Relaxed surfaces of W2V2O11 (C2/m)

Miller indices refer to the conventional cell with roughly a = 26.7 Å, b = 3.7 Å, c = 4.0 Å, beta = 90.5°. A slab's termination, or an adsorbate's site, needn't be the most stable one. Unless it was free, the lattice is the bulk crystal's, which may come from another functional.

A (001) slab (33 O, 6 V and 6 W atoms), relaxed in r2SCAN:
45
Lattice="3.7064 0 0 1.8532 13.2033 0 0 0 26.892" pbc="T T F"
O 1.853 7.739 7.204
O 3.706 1.785 7.285
V 1.853 7.742 8.762
W 3.706 1.863 8.966
O 3.706 3.772 9.187
O 3.706 7.35 9.157
O 1.853 9.493 9.173
O 1.853 1.833 9.337
O 1.853 5.817 9.28
O 3.706 11.271 9.345
O 1.853 13.109 9.294
V 3.706 5.468 9.709
W 1.853 11.312 9.74
O 3.706 5.429 11.283
O 3.706 1.837 11.369
O 1.853 7.804 11.45
O 1.853 11.279 11.457
V 1.853 7.738 13.026
W 3.706 1.862 13.09
O 1.853 1.877 13.417
O 3.706 3.739 13.391
O 3.706 7.368 13.406
O 1.853 13.195 13.446
O 1.853 5.82 13.486
O 1.853 9.448 13.501
O 3.706 11.31 13.475
W 1.853 11.325 13.802
V 3.706 5.449 13.866
O 3.706 1.908 15.435
O 3.706 5.383 15.442
O 1.853 11.35 15.523
O 1.853 7.758 15.609
W 3.706 1.875 17.152
V 1.853 7.72 17.184
O 1.853 1.917 17.547
O 3.706 0.078 17.598
O 3.706 7.37 17.612
O 3.706 11.354 17.555
O 3.706 3.694 17.719
O 1.853 5.837 17.735
O 1.853 9.415 17.705
W 1.853 11.324 17.926
V 3.706 5.445 18.131
O 1.853 11.402 19.607
O 3.706 5.448 19.688

A (021) slab (77 O, 14 V and 14 W atoms), relaxed in r2SCAN:
105
Lattice="8.8881 0 0 -4.4322 13.2032 0 0 0 26.56" pbc="T T F"
O 0.485 11.477 6.847
O 5.164 1.809 7.148
O 0.906 6.926 7.45
O 5.09 4.725 7.542
O 4.655 11.205 8.326
O 0.577 2.219 8.428
O 4.847 7.311 8.506
O 0.451 9.293 8.522
W 0.167 11.123 8.469
O -1.584 11.118 8.744
W 4.759 1.574 8.774
V 4.604 5.589 8.762
V 0.457 7.542 8.812
O -1.46 7.664 8.89
O 2.909 5.148 9.132
O 0.205 13.026 9.094
O 3.118 2.271 9.176
O 1.532 0 9.742
O 0.1 5.945 9.821
V 6.039 7.755 9.8
O 1.672 11.115 9.755
W -3.4 11.34 9.798
W 1.346 1.816 9.89
O 6.052 2.22 9.853
O 1.945 7.58 9.937
O -3.13 9.398 10.011
O 5.796 5.526 10.068
V 1.592 5.266 10.275
O 1.143 3.708 10.546
O -0.351 1.609 10.845
O 4.096 11.539 10.894
O 4.254 7.577 11.091
O 6.464 0.026 11.379
O -2.051 7.27 11.454
V 2.725 7.801 11.531
W 2.065 11.331 11.52
O -2.118 11.303 11.564
W 6.938 1.808 11.66
O 2.31 1.88 11.722
O 6.949 3.694 11.751
O 2.219 5.837 11.825
O 2.602 9.527 11.775
V 6.42 5.383 11.859
O 0.511 7.88 12.204
O 0.498 11.231 12.272
O 4.991 1.922 12.447
O 5.064 5.349 12.659
V -0.927 7.779 12.887
O -1.203 5.822 13.131
W 3.389 1.847 13.24
O -1.349 9.401 13.169
O 7.594 1.564 13.299
W -1.639 11.35 13.32
O 3.044 11.633 13.261
O -1.341 13.2 13.28
O 3.1 3.797 13.391
O 2.953 7.376 13.429
V 2.677 5.418 13.673
O 5.574 7.849 13.901
O -3.241 11.276 14.113
O 1.253 1.966 14.288
O 1.239 5.317 14.356
O -0.469 7.361 14.735
V 4.218 7.814 14.701
O -0.852 3.671 14.785
O 3.689 9.504 14.809
O -0.56 11.318 14.838
W 3.7 11.39 14.9
W -0.315 1.866 15.04
O 3.868 1.894 14.996
V -0.975 5.396 15.029
O 3.801 5.928 15.106
O 4.174 13.172 15.181
O 6.384 5.621 15.469
O 6.542 1.659 15.666
O 2.102 11.588 15.715
O 0.607 9.49 16.014
V 0.158 7.932 16.285
O 4.88 3.8 16.549
O 4.842 7.672 16.492
O -0.195 5.618 16.623
O 1.65 7.253 16.739
O 4.586 10.978 16.707
W 0.404 11.382 16.67
W 5.15 1.857 16.762
O 0.078 2.083 16.805
V 4.6 5.443 16.76
O 0.219 13.198 16.818
O -1.159 8.05 17.428
O -1.368 10.927 17.384
O 1.545 0.171 17.466
O 3.21 5.534 17.67
V 1.293 5.656 17.748
O 3.335 2.08 17.816
V 6.034 7.608 17.798
W -3.009 11.624 17.786
O 1.3 3.905 18.038
W 1.583 2.075 18.091
O 5.791 5.887 18.054
O 1.174 10.979 18.132
O 5.984 1.993 18.234
O 5.548 8.472 19.018
O 0.844 6.271 19.11
O -3.414 11.389 19.412
O 1.265 1.721 19.713

A (021) slab (110 O, 20 V and 20 W atoms), relaxed in r2SCAN:
150
Lattice="8.8881 0 0 -4.4322 13.2032 0 0 0 31.6131" pbc="T T F"
O 0.614 11.575 7.056
O 5.138 1.645 7.186
O 0.921 6.972 7.459
O 5.161 4.73 7.601
O 0.276 2.272 8.241
O 4.516 10.983 8.229
O 4.886 7.338 8.545
O 0.358 9.294 8.571
W 0.15 11.131 8.62
W 4.609 1.571 8.79
V 4.633 5.621 8.788
V 0.463 7.539 8.84
O -1.651 11.172 8.766
O 2.89 2.222 8.947
O -1.447 7.607 9
O 2.931 5.148 9.116
O 0.05 13.075 9.264
O 1.234 0.006 9.472
W 1.115 1.821 9.633
W -3.515 11.289 9.653
O 0.136 5.835 9.762
O 5.852 2.286 9.904
V 6.053 7.749 9.897
O 1.561 11.147 9.902
O 1.896 7.569 9.969
O 5.764 5.582 10.141
O -3.077 9.416 10.069
V 1.614 5.203 10.256
O 1.233 3.594 10.516
O -0.459 1.676 10.772
O 4.041 11.483 10.821
O 4.237 7.638 11.085
O 6.44 0.057 11.439
O -2.19 11.503 11.495
O 2.326 1.575 11.552
W 6.839 1.848 11.641
O -2.078 7.262 11.576
V 2.713 7.794 11.566
O 6.918 3.768 11.736
W 2.048 11.351 11.729
O 2.207 5.816 11.791
O 2.498 9.491 11.803
V 6.357 5.407 11.95
O 4.894 1.953 12.41
O 0.459 7.832 12.401
O 0.429 11.254 12.39
O 4.956 5.29 12.676
W 3.229 1.8 13.046
V -0.965 7.775 13.109
O -1.454 9.447 13.146
O 2.929 3.673 13.238
W -1.727 11.357 13.18
O 7.479 1.724 13.291
O -1.309 5.84 13.301
O 2.983 11.579 13.309
O 3.025 7.301 13.4
O -1.202 13.162 13.453
V 2.716 5.373 13.644
O -3.264 11.4 14.006
O 1.246 1.788 14.1
O 5.624 7.726 14.07
O 1.28 5.381 14.306
O -0.657 3.73 14.838
V 4.203 7.777 14.765
O 3.832 9.483 14.778
O -0.504 7.42 14.921
W -0.262 1.86 14.993
O 3.864 1.99 14.985
O 3.844 5.734 15.048
O -0.668 11.112 14.953
O 8.315 0.031 15.136
V -0.923 5.431 15.137
W 3.622 11.346 15.148
O 6.501 5.439 15.74
O 6.494 1.894 15.781
O 2.018 11.302 15.832
O 2.011 7.757 15.873
W 4.89 1.849 16.465
V 0.548 7.764 16.476
O 0.198 13.164 16.477
O 4.669 7.462 16.565
O 4.648 11.206 16.629
W -0.114 11.336 16.62
O 0.293 2.083 16.66
O 0.128 5.775 16.692
O 4.681 3.712 16.835
V 4.31 5.419 16.848
O 0.281 9.466 16.775
O -1.656 7.814 17.307
O 2.889 5.469 17.543
O -1.622 11.407 17.513
O 2.889 1.795 17.607
V 5.796 7.823 17.969
O 0.826 0.034 18.16
O 5.487 5.895 18.213
O 5.529 1.617 18.304
O 0.934 7.355 18.312
O 1.034 11.472 18.322
W 1.351 1.839 18.434
O 5.583 9.523 18.375
O 1.078 3.749 18.467
V 0.589 5.421 18.504
W -3.605 11.396 18.567
O 3.557 7.906 18.937
O 8.083 1.942 19.223
O -0.835 5.363 19.212
O 3.618 11.242 19.203
V 2.155 7.789 19.663
O 6.014 3.704 19.81
O 6.305 7.38 19.822
W 6.465 1.845 19.884
O 1.595 9.428 19.878
V 5.8 5.402 20.047
O 1.703 5.934 20.037
W 1.674 11.348 19.972
O 1.815 1.692 20.118
O -2.702 11.621 20.061
O 2.073 13.139 20.174
O 4.276 5.558 20.529
O 4.471 1.712 20.792
O 0.084 11.519 20.841
O -1.608 9.601 21.097
V -1.989 7.993 21.357
O 2.701 3.78 21.544
O 2.748 7.614 21.473
O 6.617 5.626 21.644
O 6.951 2.049 21.712
V 2.459 5.447 21.716
O 2.661 10.91 21.709
O -0.511 7.36 21.851
W 3.139 1.906 21.96
W -1.49 11.375 21.981
O -1.61 13.189 22.141
O 8.463 0.121 22.349
O 5.581 8.047 22.497
O 1.071 5.589 22.613
O -3.265 10.974 22.666
O 1.275 2.024 22.848
V -0.838 5.657 22.773
V 3.879 7.574 22.825
W 3.904 11.624 22.823
W -0.525 2.065 22.993
O -0.733 3.902 23.042
O 3.627 5.857 23.068
O 3.996 2.213 23.384
O -0.652 10.923 23.372
O 3.351 8.466 24.012
O -1.296 6.223 24.154
O 3.374 11.55 24.427
O 7.898 1.621 24.557

A (100) slab (11 O, 2 V and 2 W atoms), relaxed in r2SCAN:
15
Lattice="3.7064 0 0 0 4.0392 0 0 0 26.3787" pbc="T T F"
O 0 3.885 7.351
O 1.853 1.765 7.469
V 1.853 0.186 7.706
O 1.853 4.036 9.444
O 0 0.027 11.317
O 1.853 2.024 11.327
W 1.853 3.757 11.319
O 1.853 0.013 13.189
O 0 0 15.061
W 1.853 0.309 15.06
O 1.853 2.041 15.052
O 1.853 0.029 16.935
V 1.853 3.879 18.673
O 1.853 2.301 18.909
O 0 0.18 19.027

A (20-1) slab (33 O, 6 V and 6 W atoms), relaxed in r2SCAN:
45
Lattice="3.7064 0 0 1.8532 13.8111 0 0 0 29.4405" pbc="T T F"
O 1.853 7.246 8.282
O 3.706 1.58 9.237
O 1.853 9.859 9.397
V 1.853 7.957 9.664
O 3.706 8.086 10.036
O 1.853 12.98 10.516
O 3.706 11.314 10.628
W 1.853 11.075 10.713
W 3.706 1 10.813
O 1.853 6.631 11.118
O 1.853 0.965 11.242
O 3.706 2.702 11.795
O 1.853 10.301 12.272
O 1.853 4.396 12.742
V 1.853 6.328 12.722
V 3.706 3.933 12.966
O 3.706 5.893 12.961
O 3.706 0.071 13.384
O 1.853 7.892 13.447
O 3.706 9.605 14.139
O 3.706 3.263 14.41
W 1.853 9.571 14.439
O 1.853 11.441 14.72
O 1.853 5.807 15.03
W 1.853 13.31 15.002
O 3.706 13.276 15.302
O 3.706 1.179 15.994
O 1.853 9 16.056
O 1.853 3.177 16.48
V 1.853 5.138 16.475
V 3.706 2.743 16.719
O 3.706 4.675 16.698
O 1.853 12.581 17.169
O 1.853 6.368 17.645
O 3.706 8.105 18.199
O 3.706 2.439 18.323
W 1.853 8.07 18.627
W 1.853 11.807 18.727
O 3.706 11.567 18.812
O 1.853 9.902 18.924
O 1.853 0.985 19.405
V 3.706 1.113 19.777
O 1.853 13.022 20.043
O 1.853 7.491 20.203
O 3.706 1.825 21.159
